Relaxed structures: Fm-3m Al(111) on P4/nmm CuMnAs(100)

7 cells of Al(111) on 2 of CuMnAs(100), with [12-3] along [011]; the film is strained by +1.5% and −2.7% in the plane and +0.8% along its normal. The learned potential PET-MAD placed the film on the substrate, for up to three pairs of terminations. DFT then relaxed up to 6 Å on each side of the interface, with the rest of the substrate held and the rest of the film rigid, and the same atoms of each slab alone.

The interface (Al42As14Cu14Mn14), relaxed in r2SCAN+rVV10:
84
Lattice="3.7767 6.2691 0 -3.7767 6.2691 0 0 0 38.4" pbc="T T F"
Mn 0 2.13 6.615
As 0 4.614 6.615
Cu -1.888 6.269 6.615
Cu 1.888 6.269 6.615
Mn 0 8.399 6.615
As 0 10.883 6.615
Cu 0 0 8.504
Mn -1.888 4.139 8.504
Mn 1.888 4.139 8.504
Cu 0 6.269 8.504
As -1.888 7.924 8.504
As 1.888 7.924 8.504
Mn 0 2.13 10.392
As 0 4.614 10.392
Cu -1.888 6.269 10.392
Cu 1.888 6.269 10.392
Mn 0 8.399 10.392
As 0 10.883 10.392
Cu 0 0 12.281
Mn -1.888 4.139 12.281
Mn 1.888 4.139 12.281
Cu 0 6.269 12.281
As -1.888 7.924 12.281
As 1.888 7.924 12.281
Mn -0.008 2.116 14.176
As 0.011 4.605 14.152
Cu -1.893 6.26 14.162
Cu 1.902 6.27 14.178
Mn 0.01 8.39 14.168
As 0.007 10.881 14.171
Mn -1.868 4.118 16.047
Cu -0.004 6.281 15.985
As -1.892 7.906 16.045
Mn 1.916 4.129 16.061
As 1.897 7.886 16.109
Cu 0 12.518 16.077
As 0.027 4.627 17.81
Mn 0.046 2.097 17.917
Mn -0.031 8.289 17.901
As 0.082 10.812 17.896
Cu -1.879 6.313 18.019
Cu 1.97 6.225 18.065
Al 0.348 6.264 20.034
Al -1.812 8.006 20.021
Al 2.522 4.436 20.188
Al 3.046 7.14 20.188
Al -0.165 3.531 20.253
Al -2.332 5.317 20.286
Al 0.943 8.923 20.288
Al 0.425 2.052 22.527
Al 0.949 4.755 22.491
Al -1.193 6.555 22.467
Al 1.494 7.43 22.491
Al -0.671 9.229 22.513
Al -0.14 11.916 22.506
Al -1.744 3.862 22.584
Al -1.2 2.353 24.844
Al 1.498 3.248 24.844
Al -0.66 5.04 24.844
Al 2.037 5.935 24.844
Al -2.819 6.831 24.844
Al -0.121 7.726 24.844
Al 0.419 10.413 24.844
Al -0.121 3.547 27.158
Al 2.577 4.442 27.158
Al -2.279 5.338 27.158
Al 0.419 6.234 27.158
Al 3.116 7.129 27.158
Al -1.739 8.025 27.158
Al 0.958 8.92 27.158
Al 0.446 2.036 29.464
Al -1.712 3.827 29.464
Al 0.985 4.723 29.464
Al -1.173 6.514 29.464
Al 1.525 7.409 29.464
Al -0.633 9.2 29.464
Al -0.094 11.887 29.464
Al -1.163 2.329 31.794
Al 1.535 3.225 31.794
Al -0.623 5.016 31.794
Al 2.075 5.912 31.794
Al -2.781 6.807 31.794
Al -0.083 7.703 31.794
Al 0.456 10.389 31.794

The strained slab of Fm-3m Al(111) alone (Al42), relaxed in r2SCAN+rVV10:
42
Lattice="3.7767 6.2691 0 -3.7767 6.2691 0 0 0 25.6" pbc="T T F"
Al -0.133 3.549 7.01
Al 2.564 4.446 7.01
Al -2.291 5.34 7.009
Al 0.406 6.236 7.01
Al 3.102 7.135 7.01
Al -1.751 8.028 7.01
Al 0.948 8.924 7.01
Al 0.43 2.057 9.337
Al -1.728 3.847 9.335
Al 0.97 4.742 9.336
Al -1.188 6.533 9.337
Al 1.51 7.43 9.336
Al -0.648 9.221 9.337
Al -0.109 11.909 9.337
Al -1.165 2.343 11.64
Al 1.532 3.239 11.64
Al -0.626 5.03 11.64
Al 2.072 5.926 11.64
Al -2.784 6.821 11.64
Al -0.086 7.717 11.64
Al 0.453 10.404 11.64
Al -0.086 3.538 13.954
Al 2.611 4.433 13.954
Al -2.245 5.329 13.954
Al 0.453 6.224 13.954
Al 3.151 7.12 13.954
Al -1.705 8.015 13.954
Al 0.993 8.911 13.954
Al 0.48 2.027 16.261
Al -1.678 3.818 16.261
Al 1.02 4.713 16.261
Al -1.139 6.505 16.261
Al 1.559 7.4 16.261
Al -0.599 9.191 16.261
Al -0.059 11.878 16.261
Al -1.128 2.32 18.591
Al 1.57 3.216 18.591
Al -0.588 5.007 18.591
Al 2.109 5.902 18.591
Al -2.747 6.798 18.591
Al -0.049 7.694 18.591
Al 0.491 10.38 18.591
